Relaxed structures: Fm-3m Al(111) on Pm-3m Ca3PN(100)

14 cells of Al(111) on 4 of Ca3PN(100), with [1-21] along [001]; the film is strained by −3.6% and −4.6% in the plane and +3.2% along its normal. The learned potential PET-MAD placed the film on the substrate, for up to three pairs of terminations. DFT then relaxed up to 6 Å on each side of the interface, with the rest of the substrate held and the rest of the film rigid, and the same atoms of each slab alone.

The interface (Al84Ca60N20P20), relaxed in r2SCAN+rVV10:
184
Lattice="0 4.6974 0 -18.7897 0 0 0 0 51.2" pbc="T T F"
Ca -12.436 4.697 6.843
Ca -3.041 4.697 6.843
N -11.833 2.343 6.937
N -2.438 2.343 6.937
Ca -9.737 2.348 7.306
Ca -0.342 2.348 7.306
P -18.61 0.001 9.113
P -9.216 0.001 9.113
Ca -16.107 2.347 9.128
Ca -12.407 2.346 9.133
Ca -6.713 2.347 9.128
Ca -3.012 2.346 9.133
P -14.129 4.694 9.416
P -4.734 4.694 9.416
Ca -9.404 2.345 11.221
Ca -0.01 2.345 11.221
N -16.419 2.346 11.392
N -11.75 2.347 11.437
N -7.024 2.346 11.392
N -2.355 2.347 11.437
Ca -16.475 4.695 11.418
Ca -11.672 4.695 11.399
Ca -7.08 4.695 11.418
Ca -2.278 4.695 11.399
Ca -14.091 2.343 11.702
Ca -4.696 2.343 11.702
P -14.092 0 13.773
P -9.395 0 13.773
P -4.697 0 13.773
P 0 0 13.773
Ca -16.441 2.349 13.773
Ca -11.744 2.349 13.773
Ca -7.046 2.349 13.773
Ca -2.349 2.349 13.773
Ca -16.441 0 16.122
Ca -11.744 0 16.122
Ca -7.046 0 16.122
Ca -2.349 0 16.122
N -16.441 2.349 16.122
Ca -14.092 2.349 16.122
N -11.744 2.349 16.122
Ca -9.395 2.349 16.122
N -7.046 2.349 16.122
Ca -4.697 2.349 16.122
N -2.349 2.349 16.122
Ca 0 2.349 16.122
P -14.092 0 18.47
P -9.395 0 18.47
P -4.697 0 18.47
P 0 0 18.47
Ca -16.441 2.349 18.47
Ca -11.744 2.349 18.47
Ca -7.046 2.349 18.47
Ca -2.349 2.349 18.47
Ca -16.441 0 20.819
Ca -11.744 0 20.819
Ca -7.046 0 20.819
Ca -2.349 0 20.819
N -16.441 2.349 20.819
Ca -14.092 2.349 20.819
N -11.744 2.349 20.819
Ca -9.395 2.349 20.819
N -7.046 2.349 20.819
Ca -4.697 2.349 20.819
N -2.349 2.349 20.819
Ca 0 2.349 20.819
P -14.092 0 23.168
P -9.395 0 23.168
P -4.697 0 23.168
P 0 0 23.168
Ca -16.441 2.349 23.168
Ca -11.744 2.349 23.168
Ca -7.046 2.349 23.168
Ca -2.349 2.349 23.168
Ca -18.782 2.346 25.244
Ca -9.419 2.351 25.29
N -16.456 2.343 25.445
Ca -16.378 4.692 25.444
Ca -7.035 0.007 25.467
N -7.062 2.356 25.5
Ca -2.374 4.695 25.564
N -11.715 2.347 25.69
N -2.341 2.346 25.652
Ca -4.711 2.352 25.739
Ca -11.806 4.696 25.675
Ca -14.092 2.344 25.759
P -18.788 4.687 27.394
P -9.315 0.001 27.514
Ca -16.811 2.339 27.707
Ca -7.443 2.368 27.75
P -14.365 4.682 27.791
P -4.989 0.032 27.868
Ca -1.756 2.331 27.903
Ca -11.182 2.346 28.047
Ca -14.375 2.325 29.754
Ca -4.814 2.397 29.753
Ca -17.242 4.681 29.826
Ca -7.354 0.043 29.869
N -16.66 2.328 30.035
N -7.157 2.389 30.34
Al -10.339 0.138 31.138
Al -8.909 2.421 31.184
Al -11.639 2.499 31.602
Al -16.892 2.332 31.85
Al -6.534 2.326 32.224
Al -2.32 4.67 32.366
Al -12.755 0.112 32.46
Al -0.889 2.315 32.472
Al -5.107 4.675 32.486
Al -3.683 2.316 32.608
Al -18.32 4.66 32.7
Al -15.564 4.696 32.689
Al -14.168 2.392 32.816
Al -8.078 4.692 32.777
Al -10.338 1.427 33.76
Al -11.648 3.765 34.738
Al -6.419 3.837 34.847
Al -18.392 1.538 34.913
Al -15.697 1.526 34.943
Al -7.801 1.523 34.933
Al -5.087 1.508 34.882
Al -2.321 1.508 34.867
Al -17.038 3.848 34.942
Al -3.697 3.873 34.866
Al -0.994 3.858 34.879
Al -12.887 1.45 34.974
Al -9.119 3.824 35.025
Al -14.326 3.867 35.004
Al -17.079 0.712 37.306
Al -14.395 0.712 37.306
Al -11.711 0.712 37.306
Al -9.027 0.712 37.306
Al -6.342 0.712 37.306
Al -3.658 0.712 37.306
Al -0.974 0.712 37.306
Al -18.421 3.061 37.306
Al -15.737 3.061 37.306
Al -13.053 3.061 37.306
Al -10.369 3.061 37.306
Al -7.684 3.061 37.306
Al -5 3.061 37.306
Al -2.316 3.061 37.306
Al -17.079 2.278 39.676
Al -14.395 2.278 39.676
Al -11.711 2.278 39.676
Al -9.027 2.278 39.676
Al -6.342 2.278 39.676
Al -3.658 2.278 39.676
Al -0.974 2.278 39.676
Al -18.421 4.627 39.676
Al -15.737 4.627 39.676
Al -13.053 4.627 39.676
Al -10.369 4.627 39.676
Al -7.684 4.627 39.676
Al -5 4.627 39.676
Al -2.316 4.627 39.676
Al -18.42 1.49 42.042
Al -15.736 1.49 42.042
Al -13.052 1.49 42.042
Al -10.367 1.49 42.042
Al -7.683 1.49 42.042
Al -4.999 1.49 42.042
Al -2.315 1.49 42.042
Al -17.078 3.839 42.042
Al -14.394 3.839 42.042
Al -11.71 3.839 42.042
Al -9.025 3.839 42.042
Al -6.341 3.839 42.042
Al -3.657 3.839 42.042
Al -0.973 3.839 42.042
Al -17.078 0.711 44.409
Al -14.394 0.711 44.409
Al -11.71 0.711 44.409
Al -9.025 0.711 44.409
Al -6.341 0.711 44.409
Al -3.657 0.711 44.409
Al -0.973 0.711 44.409
Al -18.42 3.06 44.409
Al -15.736 3.06 44.409
Al -13.052 3.06 44.409
Al -10.367 3.06 44.409
Al -7.683 3.06 44.409
Al -4.999 3.06 44.409
Al -2.315 3.06 44.409

The strained slab of Fm-3m Al(111) alone (Al84), relaxed in r2SCAN+rVV10:
84
Lattice="0 4.6974 0 -18.7897 0 0 0 0 25.6" pbc="T T F"
Al -17.091 2.292 6.83
Al -14.407 2.292 6.83
Al -11.723 2.292 6.83
Al -9.039 2.292 6.83
Al -6.354 2.292 6.83
Al -3.67 2.291 6.83
Al -0.986 2.291 6.83
Al -18.433 4.64 6.83
Al -15.749 4.64 6.83
Al -13.065 4.64 6.83
Al -10.381 4.64 6.83
Al -7.696 4.64 6.83
Al -5.012 4.64 6.83
Al -2.328 4.64 6.83
Al -18.434 1.505 9.222
Al -15.75 1.505 9.222
Al -13.066 1.505 9.222
Al -10.381 1.505 9.222
Al -7.697 1.505 9.222
Al -5.013 1.505 9.222
Al -2.329 1.505 9.222
Al -17.092 3.854 9.222
Al -14.408 3.854 9.222
Al -11.723 3.854 9.222
Al -9.039 3.854 9.222
Al -6.355 3.854 9.222
Al -3.671 3.854 9.222
Al -0.986 3.854 9.222
Al -17.092 0.717 11.621
Al -14.407 0.717 11.621
Al -11.723 0.717 11.621
Al -9.039 0.717 11.621
Al -6.355 0.717 11.621
Al -3.671 0.717 11.621
Al -0.986 0.717 11.621
Al -18.434 3.066 11.621
Al -15.75 3.066 11.621
Al -13.065 3.066 11.621
Al -10.381 3.066 11.621
Al -7.697 3.066 11.621
Al -5.013 3.066 11.621
Al -2.328 3.066 11.621
Al -17.092 2.283 13.991
Al -14.407 2.283 13.991
Al -11.723 2.283 13.991
Al -9.039 2.283 13.991
Al -6.355 2.283 13.991
Al -3.671 2.283 13.991
Al -0.986 2.283 13.991
Al -18.434 4.631 13.991
Al -15.75 4.631 13.991
Al -13.065 4.631 13.991
Al -10.381 4.631 13.991
Al -7.697 4.631 13.991
Al -5.013 4.631 13.991
Al -2.328 4.631 13.991
Al -18.433 1.494 16.358
Al -15.748 1.494 16.358
Al -13.064 1.494 16.358
Al -10.38 1.494 16.358
Al -7.696 1.494 16.358
Al -5.012 1.494 16.358
Al -2.327 1.494 16.358
Al -17.091 3.843 16.358
Al -14.406 3.843 16.358
Al -11.722 3.843 16.358
Al -9.038 3.843 16.358
Al -6.354 3.843 16.358
Al -3.669 3.843 16.358
Al -0.985 3.843 16.358
Al -17.09 0.716 18.725
Al -14.406 0.716 18.725
Al -11.722 0.716 18.725
Al -9.038 0.716 18.725
Al -6.354 0.716 18.725
Al -3.669 0.716 18.725
Al -0.985 0.716 18.725
Al -18.433 3.064 18.725
Al -15.748 3.064 18.725
Al -13.064 3.064 18.725
Al -10.38 3.064 18.725
Al -7.696 3.064 18.725
Al -5.011 3.064 18.725
Al -2.327 3.064 18.725

The interface (Al84Ca60N20P20), relaxed in r2SCAN+rVV10:
184
Lattice="0 4.6974 0 -18.7897 0 0 0 0 51.2" pbc="T T F"
Ca -11.387 2.349 6.749
Ca -1.992 2.349 6.749
P -9.782 4.691 7.113
P -0.387 4.691 7.113
Ca -16.554 4.694 8.392
Ca -7.16 4.694 8.392
Ca -18.685 2.343 8.869
Ca -9.29 2.343 8.869
N -16.365 2.348 9.039
N -11.901 2.345 9.003
N -6.971 2.348 9.039
N -2.506 2.345 9.003
Ca -11.622 4.695 9.27
Ca -2.227 4.695 9.27
Ca -14.142 2.348 9.601
Ca -4.748 2.348 9.601
Ca -16.659 2.348 11.347
Ca -7.264 2.348 11.347
Ca -11.607 2.346 11.445
Ca -2.212 2.346 11.445
P -13.99 0.002 11.523
P -4.595 0.002 11.523
P -9.451 0.003 11.551
P -0.056 0.003 11.551
Ca -16.441 0 13.749
Ca -11.744 0 13.749
Ca -7.046 0 13.749
Ca -2.349 0 13.749
N -16.441 2.349 13.749
Ca -14.092 2.349 13.749
N -11.744 2.349 13.749
Ca -9.395 2.349 13.749
N -7.046 2.349 13.749
Ca -4.697 2.349 13.749
N -2.349 2.349 13.749
Ca 0 2.349 13.749
P -14.092 0 16.098
P -9.395 0 16.098
P -4.697 0 16.098
P 0 0 16.098
Ca -16.441 2.349 16.098
Ca -11.744 2.349 16.098
Ca -7.046 2.349 16.098
Ca -2.349 2.349 16.098
Ca -16.441 0 18.446
Ca -11.744 0 18.446
Ca -7.046 0 18.446
Ca -2.349 0 18.446
N -16.441 2.349 18.446
Ca -14.092 2.349 18.446
N -11.744 2.349 18.446
Ca -9.395 2.349 18.446
N -7.046 2.349 18.446
Ca -4.697 2.349 18.446
N -2.349 2.349 18.446
Ca 0 2.349 18.446
P -14.092 0 20.795
P -9.395 0 20.795
P -4.697 0 20.795
P 0 0 20.795
Ca -16.441 2.349 20.795
Ca -11.744 2.349 20.795
Ca -7.046 2.349 20.795
Ca -2.349 2.349 20.795
Ca -16.441 0 23.144
Ca -11.744 0 23.144
Ca -7.046 0 23.144
Ca -2.349 0 23.144
N -16.441 2.349 23.144
Ca -14.092 2.349 23.144
N -11.744 2.349 23.144
Ca -9.395 2.349 23.144
N -7.046 2.349 23.144
Ca -4.697 2.349 23.144
N -2.349 2.349 23.144
Ca 0 2.349 23.144
Ca -16.382 2.347 25.443
Ca -6.866 2.347 25.403
P -14.151 4.696 25.386
P -9.29 4.69 25.381
P -4.775 4.696 25.395
Ca -11.947 2.346 25.527
P -18.678 4.695 25.492
Ca -2.414 2.353 25.594
Ca -9.443 2.337 27.243
Ca -6.971 4.693 27.497
Ca -0.029 2.338 27.63
Ca -16.318 4.692 27.585
N -7.199 2.344 27.797
N -16.475 2.345 27.855
Ca -13.947 2.334 27.926
N -11.636 2.335 27.865
Ca -4.591 2.346 27.95
N -2.308 2.348 27.941
Ca -11.672 4.671 28.595
Ca -2.342 4.694 28.746
P -14.361 4.689 29.717
P -5.16 4.697 29.707
Ca -6.973 2.346 30.031
Ca -16.198 2.338 30.096
Al -18.645 0.063 31.45
Al -13.453 0.064 31.885
Al -5.211 0.036 32.051
Al -1.206 2.399 32.449
Al -10.71 0.065 32.499
Al -2.484 0.047 32.62
Al -7.934 0.066 32.623
Al -12.036 2.403 32.588
Al -9.302 2.424 32.552
Al -16.107 0.079 32.722
Al -3.895 2.373 32.705
Al -17.444 2.449 32.847
Al -14.666 2.413 32.875
Al -6.54 2.398 32.951
Al -10.654 1.621 34.936
Al -12.001 3.985 34.94
Al -9.313 3.973 34.941
Al -18.726 1.617 35.023
Al -2.568 1.615 34.997
Al -14.657 4.01 35.049
Al -3.937 3.983 34.963
Al -1.234 3.966 34.958
Al -16.023 1.631 35.102
Al -13.31 1.624 35.065
Al -7.989 1.622 35.058
Al -5.24 1.614 35.11
Al -17.373 4.005 35.082
Al -6.606 4.013 35.071
Al -17.355 0.847 37.421
Al -14.671 0.847 37.421
Al -11.987 0.847 37.421
Al -9.302 0.847 37.421
Al -6.618 0.847 37.421
Al -3.934 0.847 37.421
Al -1.25 0.847 37.421
Al -18.697 3.196 37.421
Al -16.013 3.196 37.421
Al -13.329 3.196 37.421
Al -10.645 3.196 37.421
Al -7.96 3.196 37.421
Al -5.276 3.196 37.421
Al -2.592 3.196 37.421
Al -18.697 0.064 39.791
Al -16.013 0.064 39.791
Al -13.329 0.064 39.791
Al -10.645 0.064 39.791
Al -7.96 0.064 39.791
Al -5.276 0.064 39.791
Al -2.592 0.064 39.791
Al -17.355 2.413 39.791
Al -14.671 2.413 39.791
Al -11.987 2.413 39.791
Al -9.302 2.413 39.791
Al -6.618 2.413 39.791
Al -3.934 2.413 39.791
Al -1.25 2.413 39.791
Al -18.696 1.625 42.157
Al -16.012 1.625 42.157
Al -13.328 1.625 42.157
Al -10.643 1.625 42.157
Al -7.959 1.625 42.157
Al -5.275 1.625 42.157
Al -2.591 1.625 42.157
Al -17.354 3.973 42.157
Al -14.67 3.973 42.157
Al -11.986 3.973 42.157
Al -9.301 3.973 42.157
Al -6.617 3.973 42.157
Al -3.933 3.973 42.157
Al -1.249 3.973 42.157
Al -17.354 0.846 44.524
Al -14.67 0.846 44.524
Al -11.985 0.846 44.524
Al -9.301 0.846 44.524
Al -6.617 0.846 44.524
Al -3.933 0.846 44.524
Al -1.248 0.846 44.524
Al -18.696 3.194 44.524
Al -16.012 3.194 44.524
Al -13.328 3.194 44.524
Al -10.643 3.194 44.524
Al -7.959 3.194 44.524
Al -5.275 3.194 44.524
Al -2.591 3.194 44.524
